Relaxed point defects in GeSb4S8 (F-43m)

Each is one defect in a periodic cell, named by the atoms that it adds and removes. Nearby atoms may have rearranged, and its site needn't be the most stable one. Unless it was free, the lattice is the bulk crystal's, which may come from another functional.

One S vacancy (Ge4S31Sb16, charge +2), loosely relaxed in r2SCAN+rVV10:
51
Lattice="0 11.0586 0 -11.0586 0 0 0 0 11.0586" pbc="T T T"
Ge -5.52 5.535 0.028
Sb -6.888 1.319 1.298
S -4.411 1.352 1.345
Sb -9.735 4.164 1.294
S -6.826 4.231 1.273
S -1.307 4.233 1.289
S -9.7 6.643 1.345
S -4.233 6.821 1.323
S -6.82 9.751 1.289
Sb -1.319 6.782 1.373
Sb -4.271 9.734 1.375
S -1.249 9.804 1.366
Sb -9.761 1.292 4.164
S -6.853 1.285 4.212
S -1.333 1.293 4.229
S -9.77 4.198 4.212
Sb -6.818 4.237 4.212
S -4.213 4.25 4.239
S -6.806 6.842 4.238
Sb -4.212 6.843 4.237
S -9.765 9.722 4.232
S -1.259 6.811 4.259
Sb -1.33 9.723 4.324
S -4.241 9.795 4.259
Ge -5.536 0.04 5.517
Ge -11.015 5.514 5.518
S -9.699 1.358 6.643
S -4.234 1.306 6.823
Sb -1.327 1.372 6.77
S -6.806 4.249 6.823
Sb -4.206 4.248 6.835
S -1.246 4.252 6.815
S -9.749 6.818 6.823
Sb -6.806 6.848 6.835
S -4.212 6.842 6.832
Sb -9.68 9.73 6.772
S -6.799 9.811 6.815
S -1.282 9.772 6.841
S -6.811 1.302 9.732
Sb -4.269 1.382 9.722
S -9.749 4.242 9.726
Sb -1.32 4.326 9.712
Sb -9.675 6.786 9.719
Sb -6.728 9.733 9.711
S -1.245 1.359 9.832
S -4.224 4.257 9.804
S -6.799 6.829 9.804
S -1.271 6.837 9.777
S -9.691 9.808 9.83
S -4.217 9.786 9.779
Ge -0.412 10.638 10.656

One S vacancy (Ge4S31Sb16, charge -2), loosely relaxed in r2SCAN+rVV10:
51
Lattice="0 11.0586 0 -11.0586 0 0 0 0 11.0586" pbc="T T T"
Sb -6.809 1.324 1.249
S -4.244 1.311 1.241
Sb -9.737 4.253 1.245
S -6.764 4.297 1.249
S -9.747 6.818 1.24
S -1.298 9.762 1.24
S -9.798 1.262 1.261
S -1.317 4.218 1.31
Sb -1.364 6.826 1.339
S -6.84 9.744 1.311
Sb -4.232 9.695 1.344
S -4.181 6.876 1.864
Sb -6.804 4.252 4.008
Sb -9.673 1.382 4.21
S -1.226 1.369 4.205
S -4.258 4.278 4.245
S -6.778 6.798 4.246
S -1.249 6.898 4.239
S -9.689 9.83 4.205
S -4.159 9.808 4.244
Sb -1.245 9.815 4.175
S -6.76 1.246 4.257
S -9.81 4.297 4.254
Sb -4.186 6.87 4.4
Ge -0.003 5.599 5.562
Ge -5.458 11.054 5.567
S -4.142 1.32 6.772
S -9.699 1.359 6.79
Sb -1.271 1.394 6.814
S -6.974 4.081 6.797
S -1.34 4.367 6.825
S -9.737 6.915 6.769
S -6.691 9.717 6.828
Sb -9.664 9.785 6.814
S -1.222 9.836 6.794
Sb -4.473 4.405 6.899
Sb -6.65 6.583 6.9
S -6.801 1.245 9.738
Sb -4.214 1.258 9.692
S -1.272 1.273 9.727
S -4.296 3.88 9.735
Sb -1.449 4.244 9.741
S -9.813 4.257 9.733
Sb -9.803 6.844 9.691
S -7.181 6.764 9.736
Sb -6.817 9.608 9.742
S -9.788 9.786 9.728
S -1.631 6.763 9.836
S -4.298 9.429 9.841
Ge -5.379 5.682 11.003
Ge -0.011 11.049 11.02

One S vacancy (Ge4S31Sb16, charge +1, atomic moments summing to 0.7 μB), loosely relaxed in r2SCAN+rVV10:
51
Lattice="0 11.0586 0 -11.0586 0 0 0 0 11.0586" pbc="T T T"
Ge -5.497 5.557 0.031
S -1.363 9.694 1.188
Sb -6.861 1.313 1.331
S -4.376 1.343 1.348
Sb -9.739 4.193 1.329
S -1.278 4.168 1.313
S -6.784 4.272 1.299
S -9.71 6.679 1.347
S -4.212 6.84 1.341
S -6.886 9.776 1.313
Sb -1.325 6.814 1.368
Sb -4.238 9.728 1.368
Sb -9.73 1.327 4.178
S -1.264 1.303 4.168
S -9.752 9.792 4.169
Sb -1.274 9.781 4.231
S -6.8 1.309 4.263
S -9.744 4.254 4.262
Sb -6.791 4.263 4.261
S -4.187 4.296 4.282
S -6.758 6.867 4.281
Sb -4.156 6.898 4.262
S -1.238 6.863 4.294
S -4.19 9.817 4.295
Ge -5.492 0.053 5.549
Ge -11 5.562 5.547
S -9.696 1.358 6.668
Sb -1.316 1.375 6.81
Sb -9.679 9.738 6.808
S -1.261 9.794 6.805
S -4.203 1.335 6.862
S -6.78 4.274 6.87
Sb -4.177 4.278 6.883
S -1.224 4.306 6.856
S -9.718 6.851 6.86
Sb -6.776 6.878 6.882
S -4.181 6.873 6.857
S -6.75 9.829 6.856
S -1.339 1.227 9.686
Sb -4.235 1.384 9.723
Sb -9.67 6.819 9.723
S -9.828 9.711 9.689
S -6.859 1.303 9.788
S -9.751 4.193 9.789
Sb -1.276 4.232 9.786
S -4.2 4.276 9.817
S -1.256 6.795 9.801
S -6.777 6.855 9.816
Sb -6.823 9.778 9.786
S -4.259 9.798 9.802
Ge -0.974 10.081 10.046

One S vacancy (Ge4S31Sb16, charge -1, atomic moments summing to 0.5 μB), relaxed in r2SCAN+rVV10:
51
Lattice="0 11.0586 0 -11.0586 0 0 0 0 11.0586" pbc="T T T"
Ge -5.548 5.511 0.054
S -9.801 1.259 1.243
S -1.296 9.759 1.212
Sb -6.856 1.226 1.321
S -4.262 1.236 1.288
Sb -9.836 4.207 1.316
S -6.857 4.204 1.303
S -1.367 4.226 1.274
S -9.818 6.802 1.295
Sb -1.386 6.821 1.315
S -6.826 9.696 1.268
Sb -4.232 9.669 1.32
S -4.307 6.75 1.412
Sb -6.807 4.251 4.127
Sb -1.254 9.804 4.146
Sb -9.677 1.38 4.229
S -1.231 1.356 4.193
S -1.267 6.865 4.197
S -9.703 9.827 4.193
S -4.193 9.79 4.199
S -6.765 1.251 4.274
S -9.807 4.294 4.272
S -4.257 4.294 4.309
S -6.765 6.801 4.31
Sb -4.126 6.933 4.462
Ge -5.442 0.003 5.56
Ge -11.054 5.616 5.559
S -9.714 1.345 6.779
S -4.145 1.293 6.818
Sb -1.303 1.369 6.795
S -6.968 4.091 6.83
S -1.333 4.375 6.818
S -9.766 6.913 6.82
S -6.685 9.724 6.817
Sb -9.689 9.757 6.795
S -1.236 9.821 6.766
Sb -4.445 4.465 6.92
Sb -6.594 6.615 6.92
Sb -4.214 1.296 9.732
S -1.302 1.271 9.724
Sb -1.356 4.25 9.672
Sb -9.766 6.839 9.738
S -1.347 6.822 9.747
Sb -6.812 9.698 9.667
S -9.788 9.754 9.725
S -6.825 1.239 9.762
S -9.814 4.227 9.756
S -4.323 4.172 9.806
S -6.89 6.733 9.806
S -4.24 9.716 9.752
Ge -0.009 11.048 10.999

One Sb vacancy (Ge4S32Sb15, charge -3), loosely relaxed in r2SCAN+rVV10:
51
Lattice="0 11.0586 0 -11.0586 0 0 0 0 11.0586" pbc="T T T"
Ge -11.032 0.026 0.045
Ge -5.608 5.452 0.075
S -9.745 1.311 1.331
S -4.225 1.313 1.298
S -1.286 4.239 1.298
S -9.746 6.83 1.295
S -4.285 6.774 1.292
S -6.821 9.77 1.301
S -1.246 9.812 1.332
Sb -6.81 1.41 1.388
Sb -9.645 4.246 1.39
S -6.844 4.214 1.442
Sb -1.306 6.796 1.385
Sb -4.263 9.752 1.382
Sb -9.667 1.382 4.249
S -6.876 1.486 4.197
S -9.561 4.178 4.193
S -4.199 4.221 4.211
Sb -4.374 6.681 4.153
S -1.146 6.757 4.184
S -6.831 6.857 4.215
S -4.297 9.909 4.186
S -1.314 1.278 4.254
S -9.777 9.74 4.254
Sb -1.327 9.731 4.271
Ge -5.642 0.108 5.432
Ge -10.942 5.411 5.424
Sb -4.374 4.167 6.677
Sb -6.889 6.683 6.675
S -9.767 1.289 6.839
S -4.305 1.286 6.779
Sb -1.327 1.369 6.804
S -1.136 4.168 6.765
S -9.769 6.751 6.775
S -4.279 6.779 6.761
Sb -9.692 9.726 6.805
S -1.292 9.764 6.832
S -6.886 9.914 6.772
S -6.835 4.224 6.882
Sb -4.256 1.379 9.732
Sb -1.302 4.252 9.746
Sb -9.68 6.802 9.728
Sb -6.803 9.757 9.748
S -6.81 1.31 9.758
S -1.264 1.3 9.829
S -9.751 4.249 9.757
S -1.269 6.811 9.783
S -9.76 9.794 9.828
S -4.245 9.787 9.781
S -4.261 4.191 9.896
S -6.866 6.799 9.894

One Sb vacancy (Ge4S32Sb15, charge -2, atomic moments summing to 0.7 μB), loosely relaxed in r2SCAN+rVV10:
51
Lattice="0 11.0586 0 -11.0586 0 0 0 0 11.0586" pbc="T T T"
Ge -11.026 0.032 0.038
Ge -5.594 5.464 0.108
S -9.742 1.314 1.338
S -4.209 1.333 1.284
S -1.268 4.266 1.3
Sb -1.277 6.839 1.346
S -9.722 6.85 1.286
S -6.79 9.791 1.3
Sb -4.217 9.778 1.346
S -1.241 9.816 1.322
Sb -6.811 1.407 1.375
Sb -9.65 4.248 1.371
S -4.274 6.783 1.384
S -6.829 4.229 1.454
S -6.849 1.358 4.179
S -9.697 4.206 4.177
S -4.176 4.204 4.208
Sb -4.426 6.629 4.186
S -1.287 6.804 4.227
S -6.85 6.879 4.21
S -4.252 9.769 4.228
S -1.282 1.307 4.26
Sb -9.672 1.381 4.257
S -9.749 9.771 4.258
Sb -1.297 9.759 4.25
Ge -5.621 0.011 5.436
Ge -11.044 5.436 5.434
S -4.291 1.271 6.729
Sb -4.42 4.129 6.679
Sb -6.926 6.636 6.68
S -9.784 6.766 6.729
S -4.283 6.772 6.726
Sb -1.32 1.359 6.823
S -1.243 4.209 6.784
Sb -9.698 9.738 6.821
S -6.847 9.81 6.786
S -1.285 9.771 6.827
S -9.764 1.294 6.851
S -6.881 4.174 6.861
Sb -4.243 1.389 9.736
Sb -9.67 6.81 9.738
S -6.803 1.322 9.762
S -1.257 1.313 9.823
S -9.733 4.25 9.757
Sb -1.283 4.257 9.755
S -1.247 6.837 9.765
S -9.746 9.801 9.824
Sb -6.799 9.771 9.755
S -4.22 9.811 9.766
S -4.233 4.254 9.892
S -6.804 6.825 9.891

One Ge vacancy (Ge3S32Sb16, charge -4), relaxed in r2SCAN+rVV10:
51
Lattice="0 11.0586 0 -11.0586 0 0 0 0 11.0586" pbc="T T T"
Sb -7.004 1.266 1.266
S -4.033 1.26 1.263
S -1.269 4.017 1.265
Sb -9.794 4.056 1.266
S -6.791 4.269 1.296
S -4.268 6.793 1.307
S -9.797 7.021 1.265
Sb -1.271 7.002 1.271
S -7.034 9.789 1.266
Sb -4.06 9.787 1.269
S -9.664 1.39 1.35
S -1.382 9.671 1.38
Sb -9.795 1.261 4.043
S -1.267 1.26 4.03
S -9.796 9.789 4.034
Sb -1.269 9.787 4.058
Sb -6.858 4.201 4.206
S -4.241 4.234 4.24
S -6.824 6.818 4.24
Sb -4.211 6.848 4.209
S -6.808 1.31 4.274
S -9.75 4.251 4.274
S -1.31 6.794 4.266
S -4.265 9.749 4.264
Ge -5.525 0.008 5.522
Ge -11.051 5.534 5.523
S -4.277 1.309 6.807
S -6.83 4.228 6.827
S -1.298 4.27 6.788
S -9.75 6.781 6.807
S -4.241 6.818 6.821
S -6.79 9.761 6.787
Sb -4.208 4.2 6.857
Sb -6.859 6.85 6.857
S -9.789 1.27 6.974
Sb -1.266 1.268 7.006
Sb -9.792 9.793 7.003
S -1.27 9.79 7.031
S -1.354 1.393 9.66
S -4.277 4.249 9.748
S -6.809 6.782 9.747
S -9.666 9.704 9.665
S -6.971 1.269 9.788
Sb -4.047 1.262 9.792
S -9.79 4.086 9.788
Sb -1.267 4.054 9.789
Sb -9.795 7.009 9.792
S -1.268 7.018 9.796
Sb -7.004 9.792 9.788
S -4.039 9.79 9.795
Ge -5.527 5.532 11.048

One Ge vacancy (Ge3S32Sb16, charge -3, atomic moments summing to 0.7 μB), loosely relaxed in r2SCAN+rVV10:
51
Lattice="0 11.0586 0 -11.0586 0 0 0 0 11.0586" pbc="T T T"
Sb -7.018 1.273 1.274
S -4.032 1.251 1.255
S -9.67 1.385 1.325
Sb -9.786 4.04 1.276
S -1.262 4.026 1.254
S -6.807 4.253 1.296
S -4.272 6.789 1.278
S -9.808 7.023 1.255
Sb -1.287 6.998 1.294
S -7.029 9.796 1.255
Sb -4.065 9.773 1.292
S -1.409 9.647 1.388
Sb -9.798 1.26 4.028
S -1.268 1.252 4.038
S -9.805 9.789 4.04
Sb -1.287 9.771 4.061
Sb -6.858 4.2 4.203
S -4.237 4.248 4.234
S -6.811 6.822 4.234
Sb -4.203 6.856 4.204
S -6.811 1.318 4.277
S -9.742 4.247 4.279
S -1.289 6.787 4.271
S -4.272 9.771 4.269
Ge -5.535 0.021 5.542
Ge -11.04 5.522 5.545
S -4.282 1.318 6.837
S -6.821 4.238 6.818
Sb -4.203 4.203 6.846
S -1.298 4.266 6.803
S -9.74 6.774 6.839
S -4.236 6.822 6.807
Sb -6.855 6.856 6.846
S -6.79 9.762 6.8
S -9.788 1.268 6.947
Sb -1.268 1.278 6.995
Sb -9.779 9.788 6.992
S -1.254 9.803 7.022
S -1.353 1.384 9.668
S -4.295 4.226 9.737
S -6.835 6.764 9.736
S -9.673 9.703 9.669
S -6.924 1.274 9.776
Sb -4.034 1.263 9.802
Sb -1.271 4.046 9.781
S -9.784 4.135 9.777
Sb -9.795 7.024 9.802
S -1.251 7.025 9.808
Sb -7.011 9.789 9.781
S -4.033 9.807 9.806
Ge -5.549 5.511 11.046

One interstitial S atom (Ge4S33Sb16, charge -2), loosely relaxed in r2SCAN+rVV10:
53
Lattice="0 11.0586 0 -11.0586 0 0 0 0 11.0586" pbc="T T T"
S -3.635 7.024 0.041
Ge -5.311 5.44 0.307
Sb -4.233 9.41 1.147
S -6.925 3.651 1.156
S -1.329 4.188 1.209
Sb -1.271 6.817 1.177
S -6.8 9.353 1.16
S -1.334 9.709 1.181
S -4.305 1.121 1.333
S -9.87 1.168 1.292
Sb -9.726 4.062 1.327
S -9.522 6.62 1.273
Sb -6.877 1.106 1.411
S -5.912 6.371 2.255
Sb -6.739 4.61 3.88
S -1.357 1.348 4.214
Sb -9.799 1.398 4.192
S -9.826 4.296 4.183
S -9.832 9.817 4.19
Sb -1.369 9.77 4.228
S -6.909 1.541 4.303
S -1.341 6.928 4.314
S -4.346 9.945 4.297
S -4.23 4.433 4.443
Sb -4.346 7.147 4.552
S -6.894 7.145 4.741
Ge -5.659 0.193 5.53
Ge -0.005 5.602 5.494
S -1.262 4.272 6.748
S -9.809 1.348 6.78
S -4.333 1.437 6.822
Sb -1.345 1.39 6.792
S -9.753 6.814 6.822
Sb -9.745 9.767 6.796
S -1.349 9.812 6.79
S -6.912 9.972 6.824
S -6.855 4.298 6.949
Sb -4.344 4.218 6.968
S -4.261 6.911 7.121
Sb -6.847 6.777 7.236
S -1.297 1.221 9.716
Sb -1.244 4.149 9.714
S -0.96 6.769 9.704
Sb -6.866 9.638 9.726
S -9.762 9.672 9.747
S -4.238 9.731 9.696
S -6.91 1.132 9.843
S -9.688 4.071 9.775
Sb -9.456 6.654 9.805
Sb -4.291 1.292 9.858
S -6.686 6.468 9.979
S -4.142 3.993 10.127
Ge -0.015 10.974 10.984

One interstitial Sb atom (Ge4S32Sb17, charge +5), loosely relaxed in r2SCAN+rVV10:
53
Lattice="0 11.0586 0 -11.0586 0 0 0 0 11.0586" pbc="T T T"
Ge -5.566 5.605 0.238
Ge -10.969 11.026 0.235
Sb -2.723 2.801 0.46
Sb -6.937 1.234 1.246
Sb -9.624 4.321 1.249
S -9.693 6.89 1.24
Sb -1.2 6.977 1.244
Sb -4.295 9.634 1.242
S -6.862 9.722 1.243
S -6.916 4.295 1.424
S -1.228 9.677 1.416
S -9.632 1.255 1.461
S -4.271 6.94 1.458
S -4.143 1.368 1.731
S -1.373 4.159 1.866
S -6.961 1.174 4.079
S -9.674 4.323 4.061
S -1.21 6.923 4.062
S -4.361 9.63 4.081
Sb -9.76 1.324 4.331
S -1.362 1.335 4.324
Sb -6.841 4.185 4.297
S -4.202 4.174 4.327
S -6.802 6.775 4.295
Sb -4.207 6.834 4.325
S -9.819 9.79 4.292
Sb -1.353 9.753 4.294
Ge -10.883 5.711 5.305
Ge -5.735 10.857 5.319
S -4.404 1.127 6.592
S -1.15 4.388 6.587
S -9.699 6.892 6.742
S -6.923 9.673 6.749
Sb -1.302 1.252 6.819
Sb -4.286 4.232 6.824
S -9.816 1.295 6.928
S -6.833 4.185 6.904
Sb -6.863 6.82 6.851
S -4.242 6.775 6.923
Sb -9.778 9.732 6.85
S -1.356 9.763 6.9
Sb -4.532 0.986 9.102
Sb -0.961 4.575 9.092
S -9.567 4.44 9.534
S -1.083 7.029 9.534
S -6.977 1.122 9.556
S -4.398 9.598 9.556
Sb -9.572 7.004 9.685
Sb -6.983 9.6 9.684
S -6.701 6.719 9.798
S -9.858 9.886 9.798
S -1.277 1.366 10.099
S -4.173 4.234 10.1

One interstitial Sb atom (Ge4S32Sb17, charge +3), loosely relaxed in r2SCAN+rVV10:
53
Lattice="0 11.0586 0 -11.0586 0 0 0 0 11.0586" pbc="T T T"
S -6.856 4.267 1.222
Sb -9.607 4.423 1.248
S -1.29 4.484 1.232
S -4.256 6.834 1.206
S -9.708 6.948 1.188
Sb -1.271 6.954 1.243
Sb -7.034 1.218 1.253
S -9.587 1.347 1.308
S -4.287 1.278 1.27
Sb -4.368 9.553 1.262
S -6.883 9.679 1.263
S -1.223 10.16 1.419
Sb -1.892 1.567 1.587
S -9.751 4.184 4.196
Sb -6.826 4.197 4.187
S -4.219 4.205 4.188
S -6.824 6.785 4.19
Sb -4.228 6.811 4.202
S -1.265 6.793 4.196
S -4.302 9.717 4.23
S -6.918 1.221 4.254
S -9.793 9.695 4.307
Sb -9.665 1.28 4.408
Sb -1.339 9.594 4.389
S -1.355 1.242 4.488
Ge -11.036 5.47 5.464
Ge -5.584 10.989 5.508
S -4.293 1.197 6.843
S -6.825 4.178 6.784
Sb -4.221 4.203 6.785
S -1.247 4.195 6.788
S -9.777 6.761 6.769
Sb -6.85 6.766 6.782
S -4.238 6.788 6.786
Sb -9.714 9.604 6.834
S -6.854 9.719 6.812
S -9.763 1.198 6.927
S -1.301 9.657 6.919
Sb -1.324 1.233 6.965
Sb -4.362 1.269 9.573
Sb -1.29 4.422 9.593
Sb -9.678 6.857 9.599
Sb -6.827 9.626 9.614
S -6.87 1.246 9.695
S -4.247 4.202 9.735
S -9.728 4.33 9.682
S -6.826 6.802 9.711
S -1.247 6.953 9.666
S -4.279 9.696 9.706
S -9.763 9.758 9.737
S -1.218 1.476 10.145
Ge -10.801 0.023 11.044
Ge -5.537 5.508 10.976

One interstitial Sb atom (Ge4S32Sb17, charge +4, atomic moments summing to 0.7 μB), relaxed in r2SCAN+rVV10:
53
Lattice="0 11.0586 0 -11.0586 0 0 0 0 11.0586" pbc="T T T"
Sb -2.682 2.841 0.245
Ge -5.573 5.597 0.208
Ge -10.983 11.015 0.204
Sb -6.886 1.275 1.263
Sb -9.68 4.281 1.33
S -9.716 6.871 1.285
Sb -1.248 6.913 1.323
S -6.847 9.737 1.263
Sb -4.252 9.7 1.264
S -9.715 1.283 1.44
S -6.859 4.272 1.428
S -4.247 6.869 1.441
S -1.254 9.733 1.423
S -4.25 1.276 1.526
S -1.27 4.265 1.79
S -6.954 1.179 4.115
S -9.66 4.322 4.126
S -1.212 6.932 4.124
S -4.353 9.635 4.115
Sb -9.761 1.315 4.286
S -1.355 1.337 4.302
Sb -6.818 4.182 4.264
S -4.198 4.176 4.304
S -6.803 6.777 4.277
Sb -4.218 6.828 4.287
S -9.813 9.79 4.277
Sb -1.349 9.774 4.26
Ge -10.879 5.715 5.352
Ge -5.72 10.87 5.354
S -4.388 1.143 6.621
S -1.158 4.376 6.612
Sb -1.3 1.268 6.822
Sb -4.267 4.233 6.824
Sb -6.843 6.818 6.848
S -9.701 6.889 6.79
Sb -9.774 9.747 6.848
S -6.912 9.677 6.768
S -9.819 1.308 6.902
S -6.804 4.183 6.891
S -4.224 6.772 6.904
S -1.35 9.788 6.888
Sb -4.514 1.011 9.135
Sb -0.976 4.555 9.111
S -6.946 1.164 9.605
S -9.623 4.39 9.624
S -1.137 6.968 9.622
S -4.359 9.637 9.606
Sb -6.97 9.613 9.745
S -6.781 6.781 9.849
Sb -9.594 6.988 9.772
S -9.798 9.804 9.849
S -1.207 1.2 9.917
S -4.33 4.311 9.924

One interstitial Sb atom (Ge4S32Sb17, charge +2, atomic moments summing to 0.5 μB), loosely relaxed in r2SCAN+rVV10:
53
Lattice="0 11.0586 0 -11.0586 0 0 0 0 11.0586" pbc="T T T"
S -9.596 1.292 1.157
S -6.879 4.267 1.242
S -1.182 10.059 1.201
Sb -6.993 1.28 1.262
Sb -9.679 4.356 1.282
S -1.33 4.405 1.29
S -4.265 6.817 1.251
S -9.75 6.894 1.254
Sb -1.326 6.907 1.296
Sb -4.316 9.641 1.328
S -6.847 9.728 1.3
S -4.241 1.256 1.356
Sb -1.728 1.447 1.714
S -9.778 4.205 4.241
Sb -6.852 4.223 4.222
S -4.241 4.23 4.221
S -6.846 6.818 4.221
Sb -4.252 6.833 4.223
S -1.284 6.804 4.232
S -9.794 9.726 4.201
S -6.909 1.247 4.283
Sb -9.664 1.281 4.314
S -1.378 1.254 4.261
Sb -1.343 9.648 4.31
S -4.294 9.759 4.279
Ge -11.05 5.501 5.514
Ge -5.578 11.036 5.564
S -6.847 4.194 6.82
Sb -4.246 4.224 6.828
S -1.271 4.241 6.841
S -9.783 6.786 6.811
Sb -6.857 6.792 6.821
S -4.253 6.817 6.816
Sb -9.72 9.645 6.769
S -6.844 9.726 6.826
S -1.319 9.705 6.847
S -9.738 1.241 6.857
S -4.29 1.243 6.895
Sb -1.284 1.263 6.988
Sb -4.318 1.295 9.64
S -1.164 1.311 9.642
S -9.673 9.659 9.644
S -6.857 1.258 9.72
S -9.77 4.239 9.732
Sb -1.323 4.353 9.654
Sb -9.72 6.799 9.68
S -6.845 6.804 9.745
S -1.29 6.894 9.719
Sb -6.788 9.659 9.693
S -4.273 4.221 9.754
S -4.215 9.743 9.777
Ge -10.81 0.013 10.818
Ge -5.553 5.522 11.015

One interstitial Ge atom (Ge5S32Sb16, charge +4), relaxed in r2SCAN+rVV10:
53
Lattice="0 11.0586 0 -11.0586 0 0 0 0 11.0586" pbc="T T T"
S -4.239 1.282 1.108
S -9.705 1.055 1.175
Sb -6.924 1.255 1.183
S -7.044 4.269 1.212
S -4.467 6.875 1.173
S -1.253 9.535 1.212
S -6.831 9.748 1.172
Sb -4.265 9.658 1.184
Sb -9.765 4.09 1.428
S -1.454 4.066 1.446
S -9.886 6.692 1.362
Sb -1.434 6.813 1.426
Ge -2.921 2.604 2.912
Sb -9.514 1.326 4.206
S -1.098 1.328 4.214
S -6.74 1.359 4.18
Sb -6.887 4.35 4.238
S -4.194 4.427 4.215
S -6.772 6.97 4.19
Sb -4.192 7.07 4.202
Sb -1.168 9.692 4.243
S -9.608 9.804 4.186
S -4.161 9.841 4.18
S -9.662 4.363 4.463
S -1.158 6.919 4.464
Ge -5.448 0.073 5.463
Ge -10.961 5.618 5.788
S -9.608 1.339 6.788
S -4.163 1.36 6.757
S -6.797 4.358 6.802
Sb -6.766 6.992 6.773
S -4.188 6.971 6.785
Sb -9.588 9.818 6.768
S -1.166 9.778 6.806
S -6.727 9.854 6.752
Sb -1.171 1.282 6.895
Sb -4.235 4.35 6.897
S -1.206 4.312 7.041
S -9.728 6.854 7.223
Sb -4.214 1.311 9.534
S -6.8 1.305 9.629
Sb -6.795 9.782 9.593
S -4.214 9.782 9.629
S -1.193 1.06 9.673
S -4.462 4.329 9.672
S -7.212 6.797 9.711
S -9.783 9.371 9.71
Sb -1.422 4.096 9.755
S -9.884 4.167 9.888
Sb -9.86 6.723 9.871
S -1.357 6.695 9.886
Ge -5.791 5.579 10.975
Ge -11.003 10.79 10.976

One interstitial Ge atom (Ge5S32Sb16, charge +2), loosely relaxed in r2SCAN+rVV10:
53
Lattice="0 11.0586 0 -11.0586 0 0 0 0 11.0586" pbc="T T T"
S -4.223 1.244 1.244
S -6.859 4.26 1.248
S -4.254 6.807 1.237
S -9.73 6.908 1.226
Sb -6.978 1.245 1.264
S -9.569 1.309 1.275
Sb -9.661 4.373 1.281
S -1.309 4.432 1.26
Sb -1.303 6.912 1.257
Sb -4.308 9.612 1.285
S -6.835 9.702 1.26
S -1.215 10.099 1.37
Ge -1.84 1.469 1.52
S -6.908 1.246 4.248
S -9.769 4.204 4.216
Sb -6.842 4.209 4.195
S -4.235 4.22 4.206
S -6.834 6.803 4.205
Sb -4.233 6.824 4.208
S -1.286 6.789 4.199
S -4.3 9.744 4.217
S -9.797 9.736 4.263
Sb -1.341 9.653 4.326
Sb -9.709 1.313 4.354
S -1.358 1.27 4.425
Ge -0.008 5.483 5.483
Ge -5.577 11.021 5.504
S -4.287 1.229 6.822
S -6.835 4.202 6.798
Sb -4.23 4.211 6.808
S -1.272 4.196 6.792
S -9.803 6.773 6.782
Sb -6.855 6.794 6.798
S -4.246 6.806 6.8
Sb -9.736 9.65 6.809
S -6.847 9.742 6.8
S -9.775 1.236 6.881
Sb -1.35 1.26 6.924
S -1.31 9.683 6.875
Sb -4.299 1.286 9.631
Sb -1.305 4.344 9.649
Sb -9.711 6.823 9.647
Sb -6.796 9.65 9.63
S -6.822 1.257 9.705
S -9.749 4.277 9.717
S -6.827 6.796 9.734
S -1.275 6.896 9.683
S -9.726 9.73 9.719
S -4.235 9.718 9.723
S -4.259 4.198 9.758
S -1.21 1.417 10.086
Ge -5.544 5.504 11.01
Ge -10.804 11.051 11.021

One interstitial Ge atom (Ge5S32Sb16, charge +1, atomic moments summing to 0.6 μB), loosely relaxed in r2SCAN+rVV10:
53
Lattice="0 11.0586 0 -11.0586 0 0 0 0 11.0586" pbc="T T T"
S -4.265 6.791 1.24
S -9.771 6.91 1.239
S -9.566 1.328 1.27
Sb -6.977 1.286 1.296
S -4.163 1.254 1.289
Sb -9.677 4.332 1.294
S -6.871 4.251 1.254
S -1.318 4.397 1.264
Sb -1.317 6.919 1.258
Sb -4.263 9.648 1.309
S -6.83 9.743 1.276
S -1.228 10.052 1.332
Ge -1.759 1.425 1.494
S -9.767 4.216 4.236
Sb -6.854 4.202 4.194
S -4.239 4.225 4.21
S -6.826 6.799 4.211
Sb -4.225 6.825 4.198
S -1.287 6.785 4.203
S -9.821 9.753 4.174
S -4.313 9.755 4.246
Sb -9.729 1.31 4.308
S -6.915 1.252 4.279
Sb -1.354 9.691 4.269
S -1.373 1.274 4.352
Ge -0.014 5.494 5.498
Ge -5.589 11.027 5.539
S -4.281 1.233 6.838
S -6.823 4.207 6.793
Sb -4.211 4.2 6.813
S -1.277 4.194 6.788
S -9.804 6.782 6.795
Sb -6.849 6.807 6.812
S -4.24 6.799 6.791
Sb -9.745 9.673 6.768
S -6.848 9.737 6.824
S -9.784 1.25 6.876
Sb -1.333 1.249 6.924
S -1.311 9.709 6.865
S -9.665 9.668 9.625
S -6.835 1.266 9.748
Sb -4.268 1.297 9.675
S -9.777 4.223 9.746
Sb -1.321 4.301 9.671
Sb -9.735 6.808 9.667
S -6.842 6.795 9.741
S -1.288 6.901 9.719
Sb -6.787 9.683 9.68
S -4.282 4.204 9.759
S -4.184 9.748 9.772
S -1.24 1.413 9.988
Ge -10.783 11.025 10.945
Ge -5.563 5.506 11.018

S in place of one Sb atom (Ge4S33Sb15, charge +1), relaxed in r2SCAN+rVV10:
52
Lattice="0 11.0586 0 -11.0586 0 0 0 0 11.0586" pbc="T T T"
Ge -10.993 0.062 0.069
S -4.248 6.807 1.186
Sb -4.204 9.731 1.248
S -4.187 1.282 1.273
S -1.275 4.243 1.306
S -6.785 4.27 1.298
Sb -1.324 6.85 1.252
S -9.774 6.87 1.274
S -6.811 9.782 1.308
S -1.239 9.814 1.307
S -9.719 1.335 1.357
Sb -6.78 1.383 1.367
Sb -9.674 4.276 1.366
Sb -1.264 9.787 4.144
S -1.299 1.292 4.247
S -4.465 4.222 4.206
S -6.83 6.588 4.207
S -1.363 6.75 4.213
Sb -4.127 6.925 4.21
S -4.304 9.688 4.212
S -6.821 1.318 4.261
Sb -9.7 1.353 4.28
S -9.734 4.233 4.26
S -9.76 9.754 4.251
S -6.544 4.508 4.498
Ge -0.036 5.472 5.486
Ge -5.58 11.018 5.486
S -6.835 4.219 6.579
S -1.37 4.187 6.742
S -6.866 9.684 6.741
S -4.275 1.183 6.823
Sb -1.345 1.236 6.844
S -9.87 6.777 6.823
S -4.216 6.837 6.821
Sb -9.815 9.708 6.848
S -1.332 9.717 6.81
S -9.795 1.256 6.876
Sb -4.119 4.228 6.927
Sb -6.825 6.935 6.928
Sb -4.207 1.243 9.72
S -4.302 4.204 9.67
Sb -9.81 6.847 9.72
S -6.852 6.754 9.67
S -1.313 6.811 9.742
S -4.24 9.74 9.739
S -6.809 1.314 9.774
S -1.252 1.301 9.828
Sb -1.239 4.138 9.803
S -9.742 4.245 9.771
S -9.751 9.804 9.829
Sb -6.913 9.814 9.804
Ge -5.557 5.499 10.998
